Relaxed crystal structures

Na3VS4 (P-421c), relaxed in r2SCAN:
{"group": "P-42_1c", "cell": {"a": 6.964, "c": 7.223}, "sites": [["Na", "4d", 0, 0.5, 0.4145], ["Na", "2a", 0, 0, 0], ["V", "2b", 0, 0, 0.5], ["S", "8e", 0.2938, 0.3503, 0.1694]]}

Na3SbS4 (R3c), relaxed in r2SCAN:
{"group": "R3c", "cell": {"a": 10.258, "c": 12.247}, "sites": [["Na", "18b", 0.3283, 0.2001, 0.1667], ["Sb", "6a", 0, 0, -0.0069], ["S", "6a", 0, 0, 0.1836], ["S", "18b", 0.2484, 0.1039, 0.9301]]}

Na3SbS4 (Cmc21), relaxed in r2SCAN:
{"group": "Cmc2_1", "cell": {"a": 10.112, "b": 10.33, "c": 7.14}, "sites": [["Na", "4a", 0, 0.2047, 0.5], ["Na", "8b", 0.2762, 0.0292, 0.0014], ["Sb", "4a", 0, 0.2529, 0.0017], ["S", "4a", 0, 0.4227, 0.2206], ["S", "4a", 0, 0.0551, 0.1627], ["S", "8b", 0.1886, 0.2673, 0.8132]]}

Na3AsS4 (Cmc21), relaxed in r2SCAN:
{"group": "Cmc2_1", "cell": {"a": 9.915, "b": 10.145, "c": 7.008}, "sites": [["Na", "4a", 0, 0.2041, 0.5], ["Na", "8b", 0.2764, 0.0292, -0.0019], ["As", "4a", 0, 0.2532, -0.0008], ["S", "4a", 0, 0.4145, 0.2056], ["S", "4a", 0, 0.066, 0.152], ["S", "8b", 0.179, 0.2665, 0.821]]}
